Relaxed surfaces of MnCoGe (Ima2)

Miller indices refer to the conventional cell with roughly a = 6.8 Å, b = 10.8 Å, c = 6.3 Å. A slab's termination, or an adsorbate's site, needn't be the most stable one. Unless it was free, the lattice is the bulk crystal's, which may come from another functional.

A (101) slab (18 Co, 18 Ge and 18 Mn atoms, net moment 82.8 μB), relaxed in r2SCAN with the first 18 atoms held:
54
Lattice="7.1374 0 0 -1.0989 7.0524 0 0 0 27.1079" pbc="T T F"
Ge 2.146 2.065 11.771
Co 3.471 4.053 11.826
Co -0.148 1.94 12.202
Mn 5.169 6.166 12.242
Co 0.61 6.935 12.533
Mn 0.938 4.268 12.722
Mn 4.354 1.481 12.835
Ge 5.589 3.716 12.942
Ge 2.756 6.03 13.021
Ge 0.097 0.555 14.087
Co 1.858 2.17 14.142
Co -0.772 5.321 14.518
Mn 3.684 4.173 14.557
Co 4.047 6.84 14.848
Mn 1.361 6.753 15.038
Mn 6.318 2.647 15.15
Ge 3.921 1.768 15.337
Ge 1.199 4.211 15.257
Ge 5.008 5.809 6.975
Co 0.423 0.471 7.438
Mn 2.382 2.846 7.734
Co 4.932 3.667 7.911
Co 2.875 5.501 7.869
Ge 2.689 0.365 7.972
Ge -0.088 2.695 7.984
Mn 5.159 0.893 8.135
Mn 0.119 5.226 8.222
Co 5.08 5.94 9.519
Ge 3.489 4.193 9.573
Mn 0.859 0.925 9.864
Co 3.501 1.897 9.869
Co 1.26 3.575 10.085
Mn 5.82 3.396 10.314
Mn 2.412 6.35 10.383
Ge 5.516 0.899 10.648
Ge 0.005 5.558 10.716
Co 0.251 0.299 16.449
Ge 4.904 5.394 16.422
Mn 2.097 2.54 16.95
Co 2.609 5.123 17.042
Co 4.588 3.202 17.175
Mn 4.893 0.537 17.388
Mn -0.016 4.852 17.373
Ge 2.343 0.042 17.542
Ge 6.773 2.303 17.583
Co 4.843 5.601 18.766
Co 3.263 1.566 19.036
Co 1.069 3.421 19.09
Ge 3.31 3.857 19.149
Mn 0.566 0.644 19.306
Mn 5.609 3.031 19.639
Mn 2.166 6 19.562
Ge 5.215 0.554 19.989
Ge -0.213 5.23 19.972

A (231) slab (30 Co, 30 Ge and 30 Mn atoms, net moment 138.6 μB), relaxed in r2SCAN with the first 29 atoms held:
90
Lattice="7.1374 0 0 -2.3999 14.1739 0 0 0 24.8598" pbc="T T F"
Co 2.615 6.588 10.455
Ge 4.228 8.244 10.807
Co 1.185 13.404 10.784
Ge 0.404 9.709 11.749
Ge 1.549 2.557 11.828
Ge 4.794 12.077 11.776
Ge 5.939 4.925 11.855
Mn 3.454 4.231 11.956
Mn -0.03 7.2 11.963
Mn 1.452 0.023 12.085
Mn 2.381 11.34 12.063
Co 3.504 14.028 12.208
Co 3.667 1.53 12.379
Mn 6.199 2.451 12.412
Co 2.467 8.617 12.379
Co 4.473 6.671 12.537
Mn 5.144 9.7 12.647
Ge 2.178 6.273 12.745
Co -0.197 11.777 12.76
Co 0.772 4.419 13.089
Ge 1.415 13.434 13.111
Ge -0.009 0.725 14.053
Ge 4.381 3.092 14.08
Ge -1.264 7.747 14.132
Ge 3.126 10.114 14.159
Mn 0.641 9.421 14.261
Mn 4.295 12.389 14.267
Mn 1.968 2.356 14.368
Mn 5.776 5.212 14.39
Ge 3.039 1.499 7.12
Ge 1.886 8.605 7.136
Ge 3.464 13.275 7.087
Ge 4.701 6.192 7.153
Mn 0.67 0.739 7.518
Mn 4.318 3.702 7.496
Mn -0.503 7.83 7.512
Mn 3.14 10.804 7.545
Mn 0.956 13.154 7.749
Mn 2.207 6.142 7.764
Ge 6.629 2.903 7.957
Co 1.732 3.318 8.01
Co -0.461 5.188 8.039
Ge 5.435 9.974 7.953
Co 0.557 10.366 8.043
Co -1.688 12.274 8.011
Co 5.157 1.139 8.184
Co 3.967 8.18 8.406
Ge 3.089 4.499 9.504
Ge 0.46 6.763 9.537
Ge -0.792 13.829 9.546
Ge 1.905 11.525 9.561
Mn 2.824 1.914 9.729
Mn 1.852 8.951 9.743
Mn 3.829 13.195 9.676
Mn 5.122 6.121 9.76
Co -0.832 8.796 9.908
Co 0.191 1.599 10.033
Co 5.234 3.42 10.028
Co 4.092 10.507 10.034
Mn -0.576 11.359 10.096
Mn 0.601 4.238 10.162
Ge 5.045 1.101 10.479
Co 3.113 5.054 14.654
Co 0.891 6.814 14.718
Co -0.288 13.906 14.708
Mn 3.401 7.634 14.803
Mn 4.711 0.697 14.926
Co 1.751 11.936 14.87
Ge -0.564 11.527 14.991
Co 6.486 2.727 15.205
Ge 0.923 4.509 15.29
Co 5.127 9.67 15.325
Mn 0.352 0.658 16.534
Mn 4.285 3.406 16.558
Mn -0.833 7.765 16.615
Mn 3.033 10.505 16.646
Ge 4.442 5.953 16.721
Ge 1.597 8.379 16.721
Co 0.247 10.277 16.727
Ge 3.155 13.031 16.716
Ge 2.814 1.208 16.77
Co -1.875 12.044 16.762
Co 1.528 3.128 16.928
Co -0.594 4.977 16.873
Mn 0.62 12.88 16.938
Mn 1.976 5.938 17.003
Co 5.087 1.089 17.305
Co 3.857 8.153 17.266
Ge 6.52 2.816 17.764
Ge 5.305 9.905 17.758

A (110) slab (24 Co, 24 Ge and 24 Mn atoms, net moment 113.2 μB), relaxed in r2SCAN:
72
Lattice="6.3366 0 0 0 12.7914 0 0 0 25.7845" pbc="T T F"
Co 4.111 0.314 7.473
Mn 3.865 3.062 7.731
Mn 0.701 9.471 7.789
Ge 5.732 11.477 7.823
Ge 2.532 5.124 8.092
Co 1.74 11.926 8.182
Co 4.83 5.463 8.283
Ge 2.294 1.316 8.38
Ge 5.792 7.492 8.378
Mn 6.206 1.028 8.692
Mn 3.199 7.475 8.699
Ge 2.828 9.938 8.726
Ge 5.927 3.521 8.886
Co 5.029 9.569 9.352
Co 1.806 3.271 9.481
Mn 0.688 5.66 9.729
Mn 3.839 12.061 9.692
Co 4.183 1.912 10.017
Co 1.067 8.341 10.035
Mn 0.696 10.997 10.258
Mn 3.888 4.569 10.38
Co 4.954 7.033 10.644
Co 1.758 0.665 10.656
Ge 5.742 0.309 11.008
Ge 2.596 6.713 11.009
Mn 3.195 9.155 11.364
Mn 0.009 2.742 11.451
Ge 2.578 2.663 11.544
Ge 5.741 9.07 11.481
Ge 5.783 5.163 11.949
Ge 2.59 11.564 11.887
Co 1.781 4.773 12.116
Co 4.926 11.162 12.082
Mn 3.887 0.828 12.647
Mn 0.725 7.244 12.627
Co 4.227 3.602 12.932
Co 1.059 9.994 12.852
Mn 0.718 12.768 13.138
Mn 3.893 6.352 13.157
Co 1.758 2.433 13.703
Co 4.95 8.822 13.669
Ge 2.615 8.433 13.835
Ge 5.758 2.031 13.898
Ge 5.746 10.933 14.241
Ge 2.573 4.525 14.303
Mn 3.177 10.853 14.334
Mn 0.027 4.44 14.421
Ge 2.574 0.495 14.776
Ge 5.765 6.882 14.776
Co 4.927 0.139 15.129
Co 1.786 6.562 15.14
Mn 0.72 9.026 15.405
Mn 3.864 2.599 15.527
Co 4.236 5.254 15.749
Co 1.015 11.683 15.767
Mn 0.67 1.534 16.093
Mn 3.856 7.935 16.055
Co 4.974 10.325 16.303
Co 1.861 4.027 16.433
Ge 2.758 10.074 16.899
Ge 5.996 3.658 17.059
Mn 0.03 6.12 17.085
Mn 3.037 12.567 17.092
Ge 2.623 6.104 17.406
Ge 5.463 12.279 17.404
Co 1.661 8.132 17.501
Co 4.908 1.669 17.603
Ge 5.701 8.471 17.692
Ge 2.564 2.119 17.962
Mn 3.869 4.125 17.995
Mn 0.696 10.534 18.054
Co 0.943 0.49 18.311

A (121) slab (18 Co, 18 Ge and 18 Mn atoms, net moment 84 μB), relaxed in r2SCAN with the first 21 atoms held:
54
Lattice="7.1374 0 0 0.413 9.2752 0 0 0 24.5691" pbc="T T F"
Co 2.467 7.396 10.386
Ge 4.381 1.622 10.661
Mn 1.968 0.837 10.757
Mn 5.144 8.379 10.915
Co 6.527 1.088 11.54
Mn 5.776 3.599 11.488
Co 3.091 3.405 11.565
Ge 5.873 6.118 11.868
Co 0.854 4.986 12.147
Ge 1.002 2.605 12.292
Mn 3.387 5.87 12.408
Mn 0.641 7.707 12.409
Ge 3.126 8.404 12.482
Mn 3.882 1.306 13.152
Co 1.247 0.65 13.577
Ge 4.316 3.79 13.569
Co 5.097 7.608 13.552
Ge 6.09 0.214 13.68
Co 6.378 2.575 13.908
Ge 1.568 6.077 14.183
Mn 6.293 5.291 14.278
Ge 0.338 6.344 7.023
Mn 5.078 5.546 7.375
Mn 0.85 3.908 7.46
Mn 1.618 8.306 7.986
Ge 1.591 1.542 8.108
Co 2.445 5.69 8.115
Ge 3.92 7.472 8.36
Co 6.162 7.869 8.382
Mn 3.356 3.245 8.839
Co 3.553 0.4 8.874
Mn 6.223 1.251 8.879
Ge 5.848 3.756 8.865
Mn 7.138 5.953 9.675
Co 4.543 5.608 9.938
Co 0.816 3.176 9.966
Ge 0.391 8.54 10.127
Ge 2.261 5.067 10.269
Mn 1.873 3.559 14.399
Mn 2.977 8.031 14.983
Co 3.69 5.485 15.141
Co 7.415 7.847 15.12
Co 4.753 0.31 15.541
Ge 2.629 1.277 15.587
Mn 0.123 1.07 15.863
Mn 4.579 3.059 15.927
Ge 5.328 7.275 15.909
Ge 7.05 3.526 16.236
Mn 1.365 5.757 16.617
Co 2.165 3.255 16.807
Co 5.699 5.281 16.851
Ge 1.525 8.428 17.123
Co 3.438 7.102 17.239
Ge 3.589 4.826 17.658
